Relaxed structures from a DFT study of C on O's site in a stack of amorphous SiO2 between Mo(110) electrodes with 1.8 more O per nm²

They can include metastable forms and reference structures, such as a clean host or a free molecule. Learned potentials proposed many of the starting structures, and made any amorphous part.

A periodic cell (CMo80O87Si42), relaxed in r2SCAN:
210
Lattice="10.3305 0 0 -0.961 10.8722 0 0.6395 -0.0669 28.3016" pbc="T T T"
Mo 0.275 2.441 0
Mo 5.159 6.426 0.046
Mo 8.197 0.463 0.138
Mo 2.997 1.713 0.099
Mo 8.03 3.097 0.059
Mo 5.364 3.76 0.065
Mo 2.808 4.286 0.062
Mo 7.772 5.872 0.1
Mo 2.489 7.188 0.068
Mo -0.05 7.774 0.089
Mo 7.405 8.55 0.055
Mo -0.418 10.685 0.057
Mo 2.153 9.86 0.169
Mo 9.403 1.381 2.228
Mo 1.494 3.412 2.222
Mo 9.182 4.097 2.232
Mo 6.556 4.772 2.242
Mo 3.92 5.444 2.201
Mo 8.948 6.802 2.204
Mo 6.275 7.499 2.198
Mo 3.675 8.15 2.239
Mo 1.026 8.857 2.24
Mo 8.715 9.52 2.195
Mo 6.054 10.242 2.207
Mo 3.461 10.856 2.179
Mo 1.708 0.72 2.27
Mo 6.767 2.085 2.257
Mo 4.185 2.716 2.256
Mo 1.261 6.116 2.26
Mo -0.185 7.837 4.448
Mo 7.497 8.522 4.441
Mo 4.874 9.187 4.443
Mo 2.222 9.861 4.448
Mo 8.22 0.386 4.48
Mo 5.602 1.043 4.477
Mo 2.947 1.703 4.458
Mo 0.286 2.421 4.492
Mo 8.005 3.075 4.483
Mo 5.354 3.749 4.512
Mo 2.72 4.416 4.473
Mo 0.069 5.126 4.466
Mo 7.748 5.786 4.465
Mo 5.107 6.458 4.458
Mo 2.485 7.13 4.457
Mo -0.438 10.572 4.454
Mo 6.323 7.502 6.644
Mo 1.023 8.852 6.631
Mo 3.409 10.851 6.601
Mo 1.696 0.708 6.695
Mo 9.406 1.388 6.744
Mo 1.496 3.407 6.693
Mo 9.199 4.141 6.738
Mo 6.568 4.758 6.697
Mo 1.263 6.124 6.719
Mo 8.938 6.854 6.676
Mo 3.662 8.117 6.689
Mo 8.695 9.571 6.708
Mo 6.045 10.184 6.708
Mo 6.77 2.083 6.83
Mo 4.123 2.702 6.755
Mo 3.907 5.417 6.754
Mo 5.198 6.421 8.748
Mo 5.374 0.781 8.819
Mo 2.945 1.611 8.814
Mo 0.153 5.196 8.832
Mo 4.824 9.125 8.804
Mo 2.155 9.842 8.756
Mo 8.223 0.48 8.876
Mo 7.769 5.992 8.871
Mo -0.232 7.9 8.855
Mo -0.401 10.423 8.896
Mo 0.318 2.478 8.955
Mo 8.227 3.442 9.022
Mo 2.646 4.352 9.006
Mo 2.517 7.27 8.985
Mo 7.381 8.603 8.976
Mo 5.505 3.781 9.176
C 6.84 2.043 9.252
O 1.919 2.751 10.115
O 9.419 6.349 10.313
O 9.811 0.66 10.38
O 4.151 6.993 10.489
Si 1.18 8.755 10.844
O 7.121 8.341 10.887
Si 4.366 5.395 10.956
O 2.774 5.019 11.324
Si 6.402 3.987 11.681
O 8.142 4.127 11.785
Si 9.85 6.526 11.905
O 1.641 9.919 11.901
Si 9.738 0.518 12.02
O 0.707 7.619 11.951
O 5.413 5.236 12.22
O 0.265 5.135 12.359
Si 7.64 8.5 12.397
O 8.517 9.871 12.488
O 0.821 0.98 12.574
O 8.632 1.54 12.586
Si 1.828 4.723 12.614
O 8.583 7.174 12.716
O 3.978 9.875 12.985
O 6.557 3.018 13.069
Si 8.203 3.025 13.07
O 2.042 3.195 13.067
Si 2.397 10.125 13.299
O 6.4 8.687 13.433
Si 1.728 1.724 13.655
O 3.026 0.767 13.842
O 2.392 5.645 13.799
Si 5.085 9.377 14.069
O 9.103 3.421 14.395
O 1.95 9.06 14.458
O 5.412 10.738 14.886
O 0.906 1.956 15.042
O 4.361 8.303 15.046
O 5.357 2.386 15.433
Si 2.311 5.339 15.383
Si 10.284 3.185 15.55
Si 2.837 8.316 15.609
O 0.929 4.503 15.709
O 3.651 4.506 15.772
Si 6.21 1.077 15.913
O 2.308 6.832 16.019
O 7.716 1.493 16.285
Si 4.87 3.631 16.361
O 6.217 4.492 16.75
O 2.775 9.22 16.95
O 9.687 2.785 17.033
O 5.516 0.622 17.305
O 5.182 6.82 17.336
Si 8.669 1.604 17.572
O 4.3 2.989 17.738
O 0.346 9.759 17.733
O 9.435 0.209 17.835
Si 6.349 5.722 17.796
O 7.9 6.189 18.022
Si 1.9 9.989 18.051
O 3.112 0.712 18.181
Si 4.519 1.486 18.261
Si 9.378 10.036 18.647
Si 4.425 6.641 18.797
O 8.665 8.589 18.815
O 2.857 6.204 18.888
O 7.794 1.813 18.956
O 0.144 6.61 19.069
Si 8.874 7.002 19.079
O 5.539 5.486 19.236
O 2.268 9.408 19.492
O 4.676 8.017 19.565
O 5.228 1.546 19.713
Si 1.545 6.29 19.88
Si 6.763 1.129 20.041
O 5.833 10.371 20.062
O 9.803 10.675 20.087
O 8.314 6.687 20.558
O 1.365 4.902 20.697
Si 5.184 9.03 20.699
O 1.919 7.39 21.012
Si 2.32 8.96 21.027
O 7.102 1.631 21.536
O 6.363 8.314 21.534
O 3.824 9.284 21.58
Si -0.201 10.514 21.673
Si 7.352 7.05 21.785
O 1.187 9.714 21.885
Si 1.259 4.354 22.211
O 6.485 5.77 22.189
O 10.263 3.415 22.343
O 8.826 9.763 22.277
O 0.988 1.023 22.477
O 2.516 3.372 22.611
Si 7.403 1.532 23.108
O 8.235 7.413 23.094
Si 10.346 2.06 23.249
O 4.892 4.173 23.248
O 1.237 5.576 23.286
O 8.964 1.231 23.371
Si 5.769 5.471 23.592
Si 8.392 8.935 23.593
O 7.22 2.976 23.776
Si 3.561 3.509 23.84
O 6.479 0.456 23.89
O 4.839 6.682 24.084
O 7.057 9.343 24.414
O 9.67 9.04 24.586
O 3.989 2.225 24.736
O 0.474 2.537 24.735
O 4.355 9.093 24.744
O 6.832 5.229 24.816
Si 1.77 5.632 24.839
O 2.952 4.535 24.926
Si 5.665 10.058 24.895
O 2.453 7.115 25.082
Si 7.243 3.716 25.193
Si 4.041 7.558 25.174
O 0.482 5.063 25.718
O 8.658 3.55 25.977
O 6.07 3.08 26.141
Si 10.376 3.438 26.062
Si 9.777 8.971 26.164
Si 4.512 2.352 26.308
O 5.731 10.445 26.476
O 4.621 7.394 26.724
O 9.293 7.55 26.844
O 0.92 9.263 26.795
O 8.827 10.062 26.957
O 2.495 5.548 27.239
Mo 6.194 0.856 28.24
Mo 5.533 9.085 28.158
Mo 0.793 5.06 28.288

A periodic cell (Mo80O88Si42), relaxed in r2SCAN:
210
Lattice="10.3305 0 0 -0.961 10.8722 0 0.6395 -0.0669 28.3016" pbc="T T T"
Mo 8.019 3.084 0.037
Mo 5.337 3.758 0.041
Mo 2.797 4.281 0.031
Mo 5.133 6.427 0.012
Mo 2.473 7.182 0.042
Mo 7.405 8.536 0.026
Mo -0.438 10.677 0.038
Mo 8.181 0.456 0.112
Mo 2.971 1.702 0.087
Mo 7.753 5.855 0.098
Mo -0.099 7.752 0.055
Mo 2.119 9.841 0.13
Mo 9.391 1.369 2.205
Mo 6.75 2.083 2.218
Mo 4.162 2.716 2.226
Mo 1.47 3.41 2.207
Mo 9.164 4.09 2.22
Mo 6.534 4.777 2.204
Mo 3.893 5.451 2.172
Mo 1.235 6.118 2.231
Mo 8.931 6.796 2.188
Mo 6.254 7.505 2.167
Mo 3.652 8.153 2.212
Mo 1.004 8.858 2.215
Mo 8.704 9.51 2.165
Mo 6.037 10.236 2.174
Mo 3.444 10.852 2.157
Mo 1.696 0.712 2.255
Mo 8.21 0.362 4.425
Mo 5.575 1.031 4.434
Mo 2.921 1.696 4.439
Mo 7.982 3.07 4.434
Mo 2.687 4.42 4.435
Mo 7.726 5.793 4.429
Mo 5.074 6.467 4.426
Mo 2.452 7.143 4.431
Mo -0.201 7.831 4.434
Mo 7.483 8.514 4.411
Mo 4.848 9.182 4.418
Mo 2.205 9.866 4.441
Mo -0.45 10.565 4.445
Mo 0.267 2.415 4.467
Mo 5.325 3.752 4.454
Mo 0.04 5.123 4.463
Mo 4.387 0.007 6.615
Mo 6.517 4.746 6.648
Mo 6.293 7.501 6.612
Mo 1.022 8.854 6.632
Mo 1.696 0.716 6.692
Mo 9.4 1.384 6.721
Mo 6.753 2.051 6.696
Mo 4.103 2.732 6.695
Mo 1.471 3.411 6.678
Mo 9.15 4.107 6.7
Mo 3.856 5.46 6.67
Mo 1.235 6.12 6.707
Mo 8.909 6.836 6.663
Mo 3.648 8.145 6.67
Mo 8.697 9.544 6.689
Mo 6.058 10.187 6.653
Mo 5.154 6.441 8.746
Mo 8.257 0.436 8.848
Mo 5.604 0.981 8.763
Mo 2.982 1.613 8.776
Mo -0.016 5.073 8.813
Mo 7.712 5.897 8.778
Mo -0.234 7.87 8.842
Mo 4.854 9.247 8.76
Mo 2.203 9.882 8.756
Mo 0.19 2.526 8.931
Mo 7.856 3.067 8.904
Mo 5.245 3.897 8.943
Mo 2.501 7.248 8.933
Mo 7.374 8.556 8.947
Mo -0.394 10.383 8.894
Mo 2.608 4.331 8.952
O 1.867 2.693 10.033
O 9.354 6.272 10.308
O 9.839 0.679 10.377
O 4.118 6.921 10.527
O 6.46 3.184 10.59
Si 1.206 8.721 10.813
Si 4.267 5.311 10.916
O 7.07 8.428 10.872
O 2.689 4.971 11.343
Si 9.799 6.518 11.888
O 0.678 7.601 11.901
O 1.763 9.857 11.857
Si 9.786 0.588 12.021
Si 6.526 3.913 12.05
O 5.279 4.948 12.185
O 8.1 4.435 12.287
O 0.23 5.155 12.418
Si 7.604 8.566 12.377
O 8.346 10.008 12.507
O 0.901 0.797 12.65
O 8.91 1.829 12.56
Si 1.774 4.69 12.65
O 8.58 7.272 12.681
O 4.051 9.899 13.025
O 1.935 3.137 13.051
O 6.719 2.896 13.344
Si 8.363 3.139 13.324
Si 2.459 10.107 13.281
O 6.401 8.641 13.465
Si 1.763 1.661 13.682
O 3.106 0.757 13.823
O 2.389 5.553 13.854
Si 5.13 9.378 14.12
O 1.985 9.036 14.427
O 9.238 3.455 14.647
O 5.5 10.721 14.953
O 1.01 1.896 15.113
O 4.388 8.31 15.088
Si 2.39 5.313 15.449
O 5.351 2.343 15.495
Si 2.853 8.316 15.609
Si 0.114 3.12 15.727
O 3.764 4.532 15.81
O 1.081 4.43 15.901
Si 6.254 1.066 15.967
O 2.353 6.827 16.032
O 7.742 1.557 16.341
Si 4.916 3.597 16.43
O 6.284 4.41 16.838
O 2.763 9.239 16.932
O 9.823 2.669 17.177
O 5.245 6.754 17.334
O 5.563 0.601 17.361
Si 8.697 1.56 17.637
O 0.334 9.801 17.698
O 4.303 2.959 17.79
Si 6.409 5.675 17.843
O 9.346 0.102 17.861
O 7.961 6.135 18.053
Si 1.888 9.969 18.055
O 3.148 0.674 18.253
Si 4.549 1.456 18.311
Si 9.38 9.999 18.652
Si 4.472 6.625 18.793
O 8.727 8.531 18.846
O 2.911 6.163 18.89
O 7.832 1.802 19.013
O 0.199 6.559 19.081
Si 8.932 6.948 19.11
O 5.593 5.498 19.288
O 4.691 8.041 19.499
O 2.199 9.296 19.469
O 5.258 1.526 19.76
Si 1.601 6.234 19.885
Si 6.794 1.109 20.081
O 5.874 10.353 20.098
O 9.819 10.666 20.075
O 8.368 6.638 20.588
O 1.408 4.835 20.68
Si 5.198 9.002 20.68
O 1.975 7.317 21.036
Si 2.318 8.901 21.017
O 6.357 8.24 21.502
O 3.825 9.26 21.541
O 7.131 1.623 21.566
Si -0.199 10.476 21.662
Si 7.375 7.007 21.79
O 1.176 9.649 21.869
Si 1.275 4.299 22.195
O 6.527 5.718 22.205
O 8.806 9.737 22.237
O 10.279 3.358 22.324
O 0.998 0.969 22.492
O 2.529 3.321 22.608
Si 7.421 1.523 23.134
O 8.235 7.404 23.105
O 4.9 4.145 23.245
Si 10.36 2.018 23.254
O 1.239 5.529 23.259
O 8.976 1.195 23.402
Si 5.774 5.445 23.592
Si 8.385 8.935 23.574
O 7.253 2.977 23.78
Si 3.569 3.481 23.835
O 6.472 0.461 23.904
O 4.84 6.667 24.05
O 7.045 9.337 24.39
O 9.672 9.085 24.552
O 3.991 2.2 24.735
O 0.486 2.519 24.733
O 4.347 9.078 24.71
O 6.811 5.214 24.84
Si 1.768 5.607 24.811
O 2.954 4.516 24.911
Si 5.653 10.044 24.882
O 2.447 7.095 25.039
Si 4.034 7.541 25.139
Si 7.246 3.704 25.202
O 0.477 5.046 25.689
O 8.662 3.54 25.982
O 6.078 3.039 26.135
Si 10.381 3.426 26.054
Si 9.787 9 26.13
Si 4.506 2.34 26.306
O 5.716 10.422 26.463
O 4.606 7.382 26.689
O 9.299 7.574 26.787
O 0.929 9.281 26.773
O 8.83 10.082 26.927
O 2.474 5.542 27.214
Mo 5.502 9.077 28.137
Mo 6.167 0.844 28.22
Mo 0.9 2.373 28.296
Mo 0.777 5.068 28.27
